Relaxed point defects in Mg4Rh7Ge6 (Im-3m)

Each is one defect in a periodic cell, named by the atoms that it adds and removes. Nearby atoms may have rearranged, and its site needn't be the most stable one. Unless it was free, the lattice is the bulk crystal's, which may come from another functional.

One Mg vacancy (Ge24Mg15Rh28), relaxed in r2SCAN:
67
Lattice="-8.073 -8.073 0 -8.073 0 8.073 16.146 16.146 -16.146" pbc="T T T"
Rh 8.076 8.076 -16.143
Ge 12.052 12.052 -14.635
Mg 14.128 14.128 -14.128
Ge 8.131 8.131 -13.621
Ge 9.584 12.052 -12.167
Rh 6.061 8.068 -12.121
Rh 8.052 10.091 -12.088
Rh 12.106 12.106 -12.113
Ge 12.107 14.644 -12.112
Ge 8.067 8.067 -10.605
Mg 6.048 6.048 -10.098
Rh 4.025 8.068 -10.085
Mg 6.055 10.091 -10.091
Mg 10.092 10.092 -10.093
Rh 8.084 12.115 -10.097
Mg 10.091 14.128 -10.091
Ge 4.034 4.034 -9.575
Rh 2.018 4.036 -8.072
Ge 0.002 5.538 -8.071
Rh 4.025 6.061 -8.078
Ge 5.541 8.067 -8.079
Rh 8.068 8.068 -8.078
Rh 4.058 10.091 -8.094
Ge 8.071 10.608 -8.075
Rh 6.049 12.115 -8.062
Ge 2.525 8.131 -8.015
Ge 4.038 4.038 -6.572
Mg 2.018 2.018 -6.055
Rh 0.001 4.036 -6.055
Mg 2.017 6.056 -6.056
Mg 6.055 6.055 -6.055
Rh 4.058 8.052 -6.055
Mg 6.053 10.092 -6.054
Ge -0.002 -0.002 -5.538
Ge 3.979 9.584 -4.094
Rh -4.032 -4.032 -4.032
Ge -4.03 -1.504 -4.03
Rh -2.024 0.011 -4.031
Rh 0.001 2.018 -4.037
Ge -1.502 4.034 -4.039
Ge 1.501 4.038 -4.035
Rh -0.005 6.061 -4.048
Rh 2.018 8.052 -4.015
Ge 0.002 0.002 -2.535
Mg -6.056 -6.056 -2.017
Mg -2.011 -2.011 -2.011
Rh -4.031 0.011 -2.024
Mg -2.018 2.018 -2.018
Rh -0.005 4.025 -2.012
Mg 2.018 6.055 -2.018
Ge -4.03 -4.03 -1.504
Rh -6.055 -4.015 -0.021
Rh -4.031 -2.024 0.011
Ge -5.538 -0.002 -0.002
Ge -2.535 0.002 0.002
Rh -4.037 2.018 0.001
Rh -2.012 4.025 -0.005
Ge -0.006 5.541 -0.006
Ge -8.015 -5.548 0.058
Mg -10.09 -6.056 2.017
Rh -8.094 -4.015 2.018
Mg -6.054 -2.02 2.019
Rh -4.037 0.001 2.018
Ge -12.108 -6.572 4.038
Ge -9.577 -4.03 4.043
Rh -8.062 -2.024 4.042
Rh -6.055 0.001 4.036
